Relaxed crystal structures

ZnAlN (P63/mmc), relaxed in r2SCAN:
{"group": "P6_3/mmc", "cell": {"a": 3.211, "c": 25.538}, "sites": [["Zn", "2a", 0, 0, 0], ["Zn", "4f", "1/3", "2/3", 0.0691], ["Al", "2c", "1/3", "2/3", 0.25], ["Al", "4e", 0, 0, 0.1671], ["N", "2b", 0, 0, 0.25], ["N", "4f", "1/3", "2/3", 0.1663]]}

ZnAlN (P3m1), relaxed in r2SCAN:
{"group": "P3m1", "cell": {"a": 3.073, "c": 18.581}, "sites": [["N", "1a", 0, 0, 0], ["Al", "1b", "1/3", "2/3", 0.0309], ["N", "1b", "1/3", "2/3", 0.1335], ["Al", "1a", 0, 0, 0.1655], ["N", "1a", 0, 0, 0.268], ["Al", "1b", "1/3", "2/3", 0.3001], ["N", "1b", "1/3", "2/3", 0.4027], ["Al", "1a", 0, 0, 0.4359], ["Zn", "1a", 0, 0, 0.5751], ["Zn", "1b", "1/3", "2/3", 0.6858], ["Zn", "1c", "2/3", "1/3", 0.7928], ["Zn", "1a", 0, 0, 0.8948]]}

ZnAlN (P63mc), relaxed in r2SCAN:
{"group": "P6_3mc", "cell": {"a": 3.082, "c": 10.142}, "sites": [["N", "2b", "1/3", "2/3", 0.439], ["Al", "2b", "1/3", "2/3", -0.0055], ["Zn", "2b", "1/3", "2/3", 0.2448]]}

ZnAlN (P3m1), relaxed in r2SCAN:
{"group": "P3m1", "cell": {"a": 3.069, "c": 117.594}, "sites": [["N", "1a", 0, 0, 0], ["Al", "1b", "1/3", "2/3", 0.005], ["N", "1b", "1/3", "2/3", 0.0211], ["Al", "1a", 0, 0, 0.0263], ["N", "1a", 0, 0, 0.0424], ["Al", "1b", "1/3", "2/3", 0.0476], ["N", "1b", "1/3", "2/3", 0.0637], ["Al", "1a", 0, 0, 0.0689], ["N", "1a", 0, 0, 0.085], ["Al", "1b", "1/3", "2/3", 0.0902], ["N", "1b", "1/3", "2/3", 0.1063], ["Al", "1a", 0, 0, 0.1115], ["N", "1a", 0, 0, 0.1276], ["Al", "1b", "1/3", "2/3", 0.1328], ["N", "1b", "1/3", "2/3", 0.1489], ["Al", "1a", 0, 0, 0.1541], ["N", "1a", 0, 0, 0.1702], ["Al", "1b", "1/3", "2/3", 0.1754], ["N", "1b", "1/3", "2/3", 0.1915], ["Al", "1a", 0, 0, 0.1967], ["N", "1a", 0, 0, 0.2128], ["Al", "1b", "1/3", "2/3", 0.218], ["N", "1b", "1/3", "2/3", 0.2341], ["Al", "1a", 0, 0, 0.2392], ["N", "1a", 0, 0, 0.2554], ["Al", "1b", "1/3", "2/3", 0.2605], ["N", "1b", "1/3", "2/3", 0.2767], ["Al", "1a", 0, 0, 0.2818], ["N", "1a", 0, 0, 0.298], ["Al", "1b", "1/3", "2/3", 0.3031], ["N", "1b", "1/3", "2/3", 0.3193], ["Al", "1a", 0, 0, 0.3244], ["N", "1a", 0, 0, 0.3406], ["Al", "1b", "1/3", "2/3", 0.3457], ["N", "1b", "1/3", "2/3", 0.3619], ["Al", "1a", 0, 0, 0.367], ["N", "1a", 0, 0, 0.3832], ["Al", "1b", "1/3", "2/3", 0.3883], ["N", "1b", "1/3", "2/3", 0.4045], ["Al", "1a", 0, 0, 0.4096], ["N", "1a", 0, 0, 0.4258], ["Al", "1b", "1/3", "2/3", 0.4309], ["N", "1b", "1/3", "2/3", 0.4471], ["Al", "1a", 0, 0, 0.4522], ["N", "1a", 0, 0, 0.4684], ["Al", "1b", "1/3", "2/3", 0.4735], ["N", "1b", "1/3", "2/3", 0.4897], ["Al", "1a", 0, 0, 0.4948], ["N", "1a", 0, 0, 0.511], ["Al", "1b", "1/3", "2/3", 0.5161], ["N", "1b", "1/3", "2/3", 0.5323], ["Al", "1a", 0, 0, 0.5378], ["Zn", "1c", "2/3", "1/3", 0.5579], ["Zn", "1a", 0, 0, 0.5751], ["Zn", "1b", "1/3", "2/3", 0.5922], ["Zn", "1c", "2/3", "1/3", 0.6093], ["Zn", "1a", 0, 0, 0.6263], ["Zn", "1b", "1/3", "2/3", 0.6433], ["Zn", "1c", "2/3", "1/3", 0.6604], ["Zn", "1a", 0, 0, 0.6774], ["Zn", "1b", "1/3", "2/3", 0.6945], ["Zn", "1c", "2/3", "1/3", 0.7116], ["Zn", "1a", 0, 0, 0.7286], ["Zn", "1b", "1/3", "2/3", 0.7456], ["Zn", "1c", "2/3", "1/3", 0.7627], ["Zn", "1a", 0, 0, 0.7798], ["Zn", "1b", "1/3", "2/3", 0.7968], ["Zn", "1c", "2/3", "1/3", 0.8139], ["Zn", "1a", 0, 0, 0.8309], ["Zn", "1b", "1/3", "2/3", 0.848], ["Zn", "1c", "2/3", "1/3", 0.865], ["Zn", "1a", 0, 0, 0.882], ["Zn", "1b", "1/3", "2/3", 0.8991], ["Zn", "1c", "2/3", "1/3", 0.9161], ["Zn", "1a", 0, 0, 0.9333], ["Zn", "1b", "1/3", "2/3", 0.9504], ["Zn", "1c", "2/3", "1/3", 0.9673], ["Zn", "1a", 0, 0, 0.9835]]}

ZnAlN (P3), relaxed in r2SCAN:
{"group": "P3", "cell": {"a": 5.367, "c": 34.947}, "sites": [["N", "3d", 0.3334, -0.001, 0], ["Al", "3d", 0.6673, 0.0013, 0.016], ["N", "3d", 0.667, 0.0004, 0.0707], ["Al", "3d", 0.3332, -0.0002, 0.0872], ["N", "3d", 0.3333, -0.0001, 0.1418], ["Al", "3d", 0.6667, 0, 0.1585], ["N", "3d", 0.6667, 0, 0.213], ["Al", "3d", 0.3333, 0, 0.2297], ["N", "3d", 0.3333, 0, 0.2842], ["Al", "3d", 0.6667, 0, 0.3009], ["N", "3d", 0.6667, 0, 0.3555], ["Al", "3d", 0.3333, -0.0001, 0.3721], ["N", "3d", 0.3333, -0.0002, 0.4267], ["Al", "3d", 0.667, 0.0003, 0.4433], ["N", "3d", 0.6678, 0.0012, 0.498], ["Al", "3d", 0.3333, -0.0022, 0.5154], ["Zn", "1b", "1/3", "2/3", 0.5846], ["Zn", "3d", 0.8168, 0.6675, 0.5884], ["Zn", "1a", 0, 0, 0.6514], ["Zn", "3d", 0.5056, -0.0019, 0.6516], ["Zn", "1b", "1/3", "2/3", 0.7145], ["Zn", "3d", 0.8346, 0.6668, 0.7147], ["Zn", "1a", 0, 0, 0.7794], ["Zn", "3d", 0.5006, -0.0073, 0.7786], ["Zn", "1b", "1/3", "2/3", 0.8839], ["Zn", "3d", 0.7896, 0.6526, 0.8424], ["Zn", "1a", 0, 0, 0.8961], ["Zn", "3d", 0.2983, -0.0542, 0.9442]]}

ZnAlN (R3m), no spin, relaxed in r2SCAN:
{"group": "R3m", "cell": {"a": 3.054, "c": 55.46}, "sites": [["N", "3a", 0, 0, 0], ["Al", "3a", "2/3", "1/3", 0.0117], ["N", "3a", "2/3", "1/3", 0.0458], ["Al", "3a", 0, 0, 0.057], ["N", "3a", 0, 0, 0.091], ["Al", "3a", "2/3", "1/3", 0.1023], ["N", "3a", "2/3", "1/3", 0.1364], ["Al", "3a", 0, 0, 0.1481], ["Zn", "3a", 0, 0, 0.1944], ["Zn", "3a", "2/3", "1/3", 0.2313], ["Zn", "3a", "1/3", "2/3", 0.2672], ["Zn", "3a", 0, 0, 0.3022]]}

ZnAlN (P1), relaxed in r2SCAN:
{"group": "P1", "cell": {"a": 3.104, "b": 5.349, "c": 56.655, "alpha": 88.6, "beta": 89.21, "gamma": 90}, "sites": [["N", "1a", 0, 0, 0], ["N", "1a", 0.4997, 0.499, 0.0015], ["Al", "1a", -0.0027, 0.3282, 0.011], ["Al", "1a", 0.4974, 0.8335, 0.0105], ["N", "1a", -0.0111, 0.3219, 0.0445], ["N", "1a", 0.4889, 0.824, 0.0443], ["Al", "1a", -0.0138, -0.0142, 0.0549], ["Al", "1a", 0.4863, 0.4867, 0.0547], ["N", "1a", -0.0222, -0.0231, 0.0884], ["N", "1a", 0.4778, 0.4775, 0.0883], ["Al", "1a", -0.0248, 0.3087, 0.0988], ["Al", "1a", 0.4752, 0.8083, 0.0988], ["N", "1a", -0.0333, 0.3002, 0.1324], ["N", "1a", 0.4667, 0.8001, 0.1324], ["Al", "1a", -0.0359, -0.0365, 0.1428], ["Al", "1a", 0.4641, 0.4634, 0.1428], ["N", "1a", -0.0444, -0.0455, 0.1764], ["N", "1a", 0.4556, 0.4544, 0.1764], ["Al", "1a", -0.047, 0.2857, 0.1868], ["Al", "1a", 0.453, 0.7857, 0.1868], ["N", "1a", -0.0555, 0.2774, 0.2204], ["N", "1a", 0.4445, 0.7774, 0.2204], ["Al", "1a", -0.0581, -0.0593, 0.2308], ["Al", "1a", 0.4419, 0.4407, 0.2308], ["N", "1a", -0.0666, -0.0683, 0.2644], ["N", "1a", 0.4334, 0.4317, 0.2644], ["Al", "1a", -0.0692, 0.2629, 0.2748], ["Al", "1a", 0.4308, 0.7629, 0.2748], ["N", "1a", -0.0777, 0.2546, 0.3084], ["N", "1a", 0.4223, 0.7546, 0.3084], ["Al", "1a", -0.0803, -0.0821, 0.3188], ["Al", "1a", 0.4197, 0.4179, 0.3188], ["N", "1a", -0.0888, -0.0911, 0.3524], ["N", "1a", 0.4113, 0.4089, 0.3524], ["Al", "1a", -0.0914, 0.2402, 0.3628], ["Al", "1a", 0.4085, 0.7402, 0.3628], ["N", "1a", -0.0997, 0.2318, 0.3964], ["N", "1a", 0.3999, 0.7318, 0.3964], ["Al", "1a", -0.1028, -0.1049, 0.4069], ["Al", "1a", 0.3978, 0.3951, 0.4069], ["N", "1a", -0.1119, -0.1139, 0.4404], ["N", "1a", 0.39, 0.3861, 0.4404], ["Al", "1a", -0.1125, 0.2174, 0.4509], ["Al", "1a", 0.3852, 0.7174, 0.4509], ["N", "1a", -0.1186, 0.2089, 0.4844], ["N", "1a", 0.3744, 0.7089, 0.4844], ["Al", "1a", -0.1289, -0.1278, 0.4949], ["Al", "1a", 0.3795, 0.3722, 0.4949], ["N", "1a", -0.1458, -0.1374, 0.5285], ["N", "1a", 0.3795, 0.3626, 0.5285], ["Al", "1a", -0.1232, 0.1933, 0.5394], ["Al", "1a", 0.3514, 0.6934, 0.5394], ["Zn", "1a", 0.1046, 0.6015, 0.583], ["Zn", "1a", 0.1076, 1.1014, 0.583], ["Zn", "1a", 0.5969, 0.3471, 0.6133], ["Zn", "1a", 0.5985, 0.8472, 0.6134], ["Zn", "1a", 0.0884, 0.0913, 0.6438], ["Zn", "1a", 0.0894, 0.5911, 0.6438], ["Zn", "1a", 0.5787, 0.3347, 0.6741], ["Zn", "1a", 0.5811, 0.8346, 0.6741], ["Zn", "1a", 0.0704, 0.0774, 0.7037], ["Zn", "1a", 0.0732, 0.5775, 0.7037], ["Zn", "1a", 0.0643, 0.3177, 0.7422], ["Zn", "1a", 0.0644, 0.818, 0.7422], ["Zn", "1a", 0.5569, 0.0604, 0.7719], ["Zn", "1a", 0.5556, 0.5605, 0.7719], ["Zn", "1a", 0.0482, 0.3025, 0.8024], ["Zn", "1a", 0.0474, 0.8028, 0.8024], ["Zn", "1a", 0.5399, 0.045, 0.8323], ["Zn", "1a", 0.5399, 0.545, 0.8323], ["Zn", "1a", 0.531, 0.2847, 0.8711], ["Zn", "1a", 0.531, 0.785, 0.8711], ["Zn", "1a", 1.0233, 0.0265, 0.9014], ["Zn", "1a", 1.0228, 0.5273, 0.9014], ["Zn", "1a", 0.5164, 0.2637, 0.932], ["Zn", "1a", 0.5138, 0.7735, 0.9322], ["Zn", "1a", 1.009, 0.0118, 0.9647], ["Zn", "1a", 0.5083, 0.5061, 0.9678]]}

ZnAlN (Cmc21), relaxed in r2SCAN:
{"group": "Cmc2_1", "cell": {"a": 3.102, "b": 121.37, "c": 5.031}, "sites": [["Zn", "4a", 0, 0, 0.4439], ["Zn", "4a", 0.5, 0.0147, 0.1934], ["Zn", "4a", 0.5, 0.0147, 0.6943], ["Zn", "4a", 0.5, 0.0331, 0.4438], ["Zn", "4a", 0.5, 0.0333, 0.9439], ["Zn", "4a", 0, 0.0479, 0.195], ["Zn", "4a", 0, 0.0478, 0.6927], ["Zn", "4a", 0.5, 0.0625, 0.4451], ["Zn", "4a", 0.5, 0.0624, 0.9428], ["Zn", "4a", 0.5, 0.0808, 0.2019], ["Zn", "4a", 0.5, 0.0811, 0.6862], ["Zn", "4a", 0, 0.0972, 0.45], ["Zn", "4a", 0, 0.0939, 0.9466], ["Al", "4a", 0, 0.1141, 0.0699], ["N", "4a", 0, 0.1139, 0.4408], ["Al", "4a", 0.5, 0.1207, 0.5661], ["N", "4a", 0.5, 0.1211, 0.9431], ["Al", "4a", 0.5, 0.1358, 0.0682], ["N", "4a", 0.5, 0.1356, 0.4467], ["Al", "4a", 0, 0.143, 0.5669], ["N", "4a", 0, 0.1431, 0.9467], ["Al", "4a", 0, 0.1579, 0.0675], ["N", "4a", 0, 0.1578, 0.4469], ["Al", "4a", 0.5, 0.1652, 0.5673], ["N", "4a", 0.5, 0.1652, 0.9469], ["Al", "4a", 0.5, 0.18, 0.0674], ["N", "4a", 0.5, 0.1799, 0.4469], ["Al", "4a", 0, 0.1873, 0.5674], ["N", "4a", 0, 0.1873, 0.9469], ["Al", "4a", 0, 0.2021, 0.0674], ["N", "4a", 0, 0.2021, 0.4468], ["Al", "4a", 0.5, 0.2094, 0.5674], ["N", "4a", 0.5, 0.2094, 0.9468], ["Al", "4a", 0.5, 0.2242, 0.0673], ["N", "4a", 0.5, 0.2242, 0.4468], ["Al", "4a", 0, 0.2316, 0.5673], ["N", "4a", 0, 0.2316, 0.9468], ["Al", "4a", 0, 0.2463, 0.0673], ["N", "4a", 0, 0.2463, 0.4468]]}

ZnAlN (P1), relaxed in r2SCAN:
{"group": "P1", "cell": {"a": 3.1, "b": 5.334, "c": 57.275, "alpha": 88.8, "beta": 89.22, "gamma": 90}, "sites": [["N", "1a", 0, -0.001, 0.0015], ["N", "1a", 0.5004, 0.5, 0], ["Al", "1a", -0.0023, 0.334, 0.0104], ["Al", "1a", 0.4976, 0.8287, 0.0109], ["N", "1a", -0.0106, 0.3259, 0.0438], ["N", "1a", 0.4893, 0.8238, 0.0441], ["Al", "1a", -0.0132, -0.0113, 0.0542], ["Al", "1a", 0.4867, 0.4879, 0.0544], ["N", "1a", -0.0215, -0.0193, 0.0874], ["N", "1a", 0.4784, 0.4801, 0.0875], ["Al", "1a", -0.0242, 0.3121, 0.0979], ["Al", "1a", 0.4758, 0.8124, 0.0978], ["N", "1a", -0.0325, 0.3052, 0.1311], ["N", "1a", 0.4675, 0.8053, 0.131], ["Al", "1a", -0.0351, -0.0313, 0.1414], ["Al", "1a", 0.4649, 0.4688, 0.1414], ["N", "1a", -0.0434, -0.0392, 0.1746], ["N", "1a", 0.4566, 0.4609, 0.1746], ["Al", "1a", -0.046, 0.2927, 0.185], ["Al", "1a", 0.454, 0.7927, 0.185], ["N", "1a", -0.0543, 0.2857, 0.2182], ["N", "1a", 0.4457, 0.7857, 0.2182], ["Al", "1a", -0.0569, -0.0508, 0.2286], ["Al", "1a", 0.4431, 0.4492, 0.2286], ["N", "1a", -0.0653, -0.0587, 0.2618], ["N", "1a", 0.4347, 0.4413, 0.2618], ["Al", "1a", -0.0679, 0.2732, 0.2722], ["Al", "1a", 0.4321, 0.7732, 0.2722], ["N", "1a", -0.0762, 0.2662, 0.3054], ["N", "1a", 0.4238, 0.7661, 0.3054], ["Al", "1a", -0.0788, -0.0703, 0.3158], ["Al", "1a", 0.4212, 0.4297, 0.3158], ["N", "1a", -0.0872, -0.0782, 0.349], ["N", "1a", 0.4129, 0.4218, 0.349], ["Al", "1a", -0.0896, 0.2536, 0.3593], ["Al", "1a", 0.4102, 0.7536, 0.3593], ["N", "1a", -0.0978, 0.2466, 0.3925], ["N", "1a", 0.4017, 0.7466, 0.3925], ["Al", "1a", -0.101, -0.0899, 0.4029], ["Al", "1a", 0.3997, 0.4101, 0.4029], ["N", "1a", -0.1099, -0.0977, 0.4361], ["N", "1a", 0.392, 0.4023, 0.4361], ["Al", "1a", -0.1104, 0.2341, 0.4465], ["Al", "1a", 0.3872, 0.7341, 0.4465], ["N", "1a", -0.1161, 0.2271, 0.4797], ["N", "1a", 0.3764, 0.7271, 0.4797], ["Al", "1a", -0.127, -0.1094, 0.4901], ["Al", "1a", 0.3821, 0.3906, 0.4901], ["N", "1a", -0.1446, -0.1174, 0.5234], ["N", "1a", 0.383, 0.3826, 0.5234], ["Al", "1a", -0.1193, 0.2144, 0.5343], ["Al", "1a", 0.3522, 0.7144, 0.5343], ["Zn", "1a", 0.1018, 0.5879, 0.5772], ["Zn", "1a", 0.1086, 0.088, 0.5773], ["Zn", "1a", 0.596, 0.3352, 0.6082], ["Zn", "1a", 0.5988, 0.8352, 0.6082], ["Zn", "1a", 0.0881, 0.0798, 0.6379], ["Zn", "1a", 0.0917, 0.5798, 0.6379], ["Zn", "1a", 0.0848, 0.3224, 0.6763], ["Zn", "1a", 0.0774, 0.8224, 0.6763], ["Zn", "1a", 0.5742, 0.0664, 0.706], ["Zn", "1a", 0.5731, 0.5664, 0.706], ["Zn", "1a", 0.067, 0.31, 0.7358], ["Zn", "1a", 0.0651, 0.81, 0.7358], ["Zn", "1a", 0.0581, 0.0517, 0.7741], ["Zn", "1a", 0.0574, 0.5518, 0.7741], ["Zn", "1a", 0.5496, 0.2954, 0.8039], ["Zn", "1a", 0.5502, 0.795, 0.8039], ["Zn", "1a", 0.0428, 0.0386, 0.8337], ["Zn", "1a", 0.0423, 0.5386, 0.8337], ["Zn", "1a", 0.0328, 0.2806, 0.8721], ["Zn", "1a", 0.033, 0.7794, 0.8721], ["Zn", "1a", 0.5253, 0.0235, 0.9023], ["Zn", "1a", 0.5255, 0.5228, 0.9023], ["Zn", "1a", 0.0172, 0.2712, 0.9329], ["Zn", "1a", 0.0177, 0.7607, 0.9327], ["Zn", "1a", 0.0086, 0.005, 0.9681], ["Zn", "1a", 0.5087, 0.5099, 0.965]]}

ZnAlN (R3m), relaxed in r2SCAN:
{"group": "R3m", "cell": {"a": 3.077, "c": 55.396}, "sites": [["Zn", "3a", 0, 0, 0], ["Zn", "3a", 0, 0, 0.0716], ["Zn", "3a", 0, 0, 0.2995], ["Zn", "3a", 0, 0, 0.7022], ["Al", "3a", 0, 0, 0.1183], ["Al", "3a", 0, 0, 0.2089], ["Al", "3a", 0, 0, 0.8304], ["Al", "3a", 0, 0, 0.9206], ["N", "3a", 0, 0, 0.1744], ["N", "3a", 0, 0, 0.2642], ["N", "3a", 0, 0, 0.796], ["N", "3a", 0, 0, 0.8862]]}

ZnAlN (Pm), relaxed in r2SCAN:
{"group": "Pm", "cell": {"a": 5.335, "b": 3.102, "c": 57.326, "beta": 88.31}, "sites": [["N", "1a", 0, 0, 0.0015], ["N", "1b", 0.501, 0.5, 0], ["Al", "1a", 0.3341, 0, 0.0105], ["Al", "1b", 0.8289, 0.5, 0.0109], ["N", "1a", 0.3229, 0, 0.0438], ["N", "1b", 0.8209, 0.5, 0.044], ["Al", "1a", 0.9848, 0, 0.0542], ["Al", "1b", 0.484, 0.5, 0.0544], ["N", "1a", 0.9737, 0, 0.0874], ["N", "1b", 0.4731, 0.5, 0.0875], ["Al", "1a", 0.3042, 0, 0.0979], ["Al", "1b", 0.8045, 0.5, 0.0978], ["N", "1a", 0.2942, 0, 0.131], ["N", "1b", 0.7943, 0.5, 0.131], ["Al", "1a", 0.9567, 0, 0.1414], ["Al", "1b", 0.4568, 0.5, 0.1414], ["N", "1a", 0.9457, 0, 0.1745], ["N", "1b", 0.4458, 0.5, 0.1745], ["Al", "1a", 0.2767, 0, 0.1849], ["Al", "1b", 0.7767, 0.5, 0.1849], ["N", "1a", 0.2666, 0, 0.2181], ["N", "1b", 0.7667, 0.5, 0.2181], ["Al", "1a", 0.9291, 0, 0.2284], ["Al", "1b", 0.4291, 0.5, 0.2284], ["N", "1a", 0.9182, 0, 0.2616], ["N", "1b", 0.4182, 0.5, 0.2616], ["Al", "1a", 0.2491, 0, 0.272], ["Al", "1b", 0.7491, 0.5, 0.272], ["N", "1a", 0.239, 0, 0.3052], ["N", "1b", 0.739, 0.5, 0.3052], ["Al", "1a", 0.9015, 0, 0.3155], ["Al", "1b", 0.4015, 0.5, 0.3155], ["N", "1a", 0.8906, 0, 0.3487], ["N", "1b", 0.3905, 0.5, 0.3487], ["Al", "1a", 0.2215, 0, 0.3591], ["Al", "1b", 0.7215, 0.5, 0.3591], ["N", "1a", 0.2115, 0, 0.3922], ["N", "1b", 0.7114, 0.5, 0.3922], ["Al", "1a", 0.874, 0, 0.4026], ["Al", "1b", 0.3739, 0.5, 0.4026], ["N", "1a", 0.863, 0, 0.4358], ["N", "1b", 0.3629, 0.5, 0.4358], ["Al", "1a", 0.1937, 0, 0.4462], ["Al", "1b", 0.6941, 0.5, 0.4461], ["N", "1a", 0.1834, 0, 0.4794], ["N", "1b", 0.6843, 0.5, 0.4793], ["Al", "1a", 0.8455, 0, 0.4898], ["Al", "1b", 0.3471, 0.5, 0.4896], ["N", "1a", 0.8336, 0, 0.5231], ["N", "1b", 0.3368, 0.5, 0.5228], ["Al", "1a", 0.1665, 0, 0.5332], ["Al", "1b", 0.6655, 0.5, 0.534], ["Zn", "1a", 0.1353, 0, 0.5768], ["Zn", "1b", 0.6447, 0.5, 0.58], ["Zn", "1a", 0.3794, 0, 0.6141], ["Zn", "1a", 0.8751, 0, 0.6146], ["Zn", "1b", 0.117, 0.5, 0.645], ["Zn", "1b", 0.6164, 0.5, 0.6449], ["Zn", "1a", 0.3572, 0, 0.6752], ["Zn", "1a", 0.856, 0, 0.6752], ["Zn", "1b", 0.0967, 0.5, 0.7048], ["Zn", "1b", 0.5972, 0.5, 0.7048], ["Zn", "1b", 0.3347, 0.5, 0.7434], ["Zn", "1b", 0.8344, 0.5, 0.7434], ["Zn", "1a", 0.075, 0, 0.7731], ["Zn", "1a", 0.575, 0, 0.7732], ["Zn", "1b", 0.3151, 0.5, 0.8036], ["Zn", "1b", 0.8153, 0.5, 0.8036], ["Zn", "1a", 0.0557, 0, 0.8335], ["Zn", "1a", 0.5556, 0, 0.8335], ["Zn", "1a", 0.2935, 0, 0.8719], ["Zn", "1a", 0.7931, 0, 0.8719], ["Zn", "1b", 0.0339, 0.5, 0.9021], ["Zn", "1b", 0.5331, 0.5, 0.9021], ["Zn", "1a", 0.2784, 0, 0.9329], ["Zn", "1a", 0.7683, 0, 0.9327], ["Zn", "1a", 0.0086, 0, 0.9681], ["Zn", "1b", 0.5151, 0.5, 0.9652]]}

ZnAlN (Pm), relaxed in r2SCAN:
{"group": "Pm", "cell": {"a": 5.039, "b": 3.106, "c": 60.14, "beta": 90}, "sites": [["Al", "1a", 0.07, 0, 0.0009], ["N", "1a", 0.44, 0, 0.0008], ["Al", "1b", 0.5657, 0.5, 0.0143], ["N", "1b", 0.9425, 0.5, 0.0148], ["Al", "1b", 0.0679, 0.5, 0.0447], ["N", "1b", 0.4461, 0.5, 0.0445], ["Al", "1a", 0.5665, 0, 0.0592], ["N", "1a", 0.9461, 0, 0.0594], ["Al", "1a", 0.0672, 0, 0.0891], ["N", "1a", 0.4464, 0, 0.0891], ["Al", "1b", 0.567, 0.5, 0.1039], ["N", "1b", 0.9463, 0.5, 0.104], ["Al", "1b", 0.0671, 0.5, 0.1337], ["N", "1b", 0.4464, 0.5, 0.1337], ["Al", "1a", 0.5671, 0, 0.1486], ["N", "1a", 0.9464, 0, 0.1486], ["Al", "1a", 0.0671, 0, 0.1783], ["N", "1a", 0.4464, 0, 0.1783], ["Al", "1b", 0.5671, 0.5, 0.1932], ["N", "1b", 0.9464, 0.5, 0.1932], ["Al", "1b", 0.0671, 0.5, 0.2229], ["N", "1b", 0.4464, 0.5, 0.2229], ["Al", "1a", 0.5671, 0, 0.2378], ["N", "1a", 0.9464, 0, 0.2378], ["Al", "1a", 0.0671, 0, 0.2675], ["N", "1a", 0.4464, 0, 0.2676], ["Al", "1b", 0.5671, 0.5, 0.2824], ["N", "1b", 0.9464, 0.5, 0.2824], ["Al", "1b", 0.0671, 0.5, 0.3122], ["N", "1b", 0.4464, 0.5, 0.3122], ["Al", "1a", 0.5672, 0, 0.327], ["N", "1a", 0.9464, 0, 0.327], ["Al", "1a", 0.0672, 0, 0.3568], ["N", "1a", 0.4464, 0, 0.3568], ["Al", "1b", 0.5672, 0.5, 0.3716], ["N", "1b", 0.9464, 0.5, 0.3716], ["Al", "1b", 0.0671, 0.5, 0.4014], ["N", "1b", 0.4464, 0.5, 0.4014], ["Al", "1a", 0.5672, 0, 0.4162], ["N", "1a", 0.9464, 0, 0.4162], ["Al", "1a", 0.0671, 0, 0.446], ["N", "1a", 0.4464, 0, 0.446], ["Al", "1b", 0.5673, 0.5, 0.4608], ["N", "1b", 0.9464, 0.5, 0.4609], ["Al", "1b", 0.0666, 0.5, 0.4907], ["N", "1b", 0.4462, 0.5, 0.4906], ["Al", "1a", 0.568, 0, 0.5052], ["N", "1a", 0.9462, 0, 0.5055], ["Al", "1a", 0.0659, 0, 0.5356], ["N", "1a", 0.4426, 0, 0.5351], ["Al", "1b", 0.5701, 0.5, 0.549], ["N", "1b", 0.9401, 0.5, 0.5492], ["Zn", "1b", 0.9633, 0.5, 0.5826], ["Zn", "1b", 0.4579, 0.5, 0.5902], ["Zn", "1a", 0.1939, 0, 0.6157], ["Zn", "1a", 0.7117, 0, 0.6166], ["Zn", "1b", 0.4514, 0.5, 0.645], ["Zn", "1b", 0.9534, 0.5, 0.6457], ["Zn", "1b", 0.2027, 0.5, 0.6825], ["Zn", "1b", 0.7022, 0.5, 0.6825], ["Zn", "1a", 0.4526, 0, 0.7116], ["Zn", "1a", 0.9523, 0, 0.7121], ["Zn", "1b", 0.2038, 0.5, 0.7421], ["Zn", "1b", 0.7011, 0.5, 0.7421], ["Zn", "1a", 0.4524, 0, 0.7716], ["Zn", "1a", 0.9525, 0, 0.7713], ["Zn", "1a", 0.2015, 0, 0.8086], ["Zn", "1a", 0.7033, 0, 0.8086], ["Zn", "1b", 0.4523, 0.5, 0.8379], ["Zn", "1b", 0.9525, 0.5, 0.8383], ["Zn", "1a", 0.2024, 0, 0.8674], ["Zn", "1a", 0.7024, 0, 0.8674], ["Zn", "1a", 0.4535, 0, 0.9042], ["Zn", "1a", 0.9515, 0, 0.905], ["Zn", "1b", 0.2116, 0.5, 0.9333], ["Zn", "1b", 0.6942, 0.5, 0.9342], ["Zn", "1a", 0.9585, 0, 0.9597], ["Zn", "1a", 0.464, 0, 0.9673]]}

ZnAlN (Cc), relaxed in r2SCAN:
{"group": "Cc", "cell": {"a": 71.824, "b": 3.091, "c": 5.325, "beta": 91.66}, "sites": [["Zn", "4a", 0, -0.0028, 0], ["Zn", "4a", 0.0239, 0.5065, 0.2595], ["Zn", "4a", 0.0546, 0.4985, 0.5216], ["Zn", "4a", 0.0783, -0.0032, 0.2811], ["Zn", "4a", 0.109, -0.001, 0.044], ["Zn", "4a", 0.1331, 0.5009, 0.3044], ["Zn", "4a", 0.158, 0.0036, 0.0682], ["Zn", "4a", 0.472, 0.2829, 0.2404], ["Al", "4a", 0.1924, 0.2363, 0.4636], ["Al", "4a", 0.2277, 0.2543, 0.8111], ["Al", "4a", 0.2625, 0.2489, 0.491], ["Al", "4a", 0.2973, 0.2503, 0.8383], ["Al", "4a", 0.3321, 0.2499, 0.5183], ["Al", "4a", 0.3669, 0.2501, 0.8656], ["Al", "4a", 0.4017, 0.2498, 0.5455], ["Al", "4a", 0.4369, 0.2506, 0.8945], ["N", "4a", 0.2012, 0.2633, 0.8012], ["N", "4a", 0.236, 0.2464, 0.4803], ["N", "4a", 0.2709, 0.2509, 0.8283], ["N", "4a", 0.3057, 0.2498, 0.5075], ["N", "4a", 0.3405, 0.2501, 0.8555], ["N", "4a", 0.3753, 0.2499, 0.5348], ["N", "4a", 0.4102, 0.2503, 0.8828], ["N", "4a", 0.4449, 0.2479, 0.2316]]}
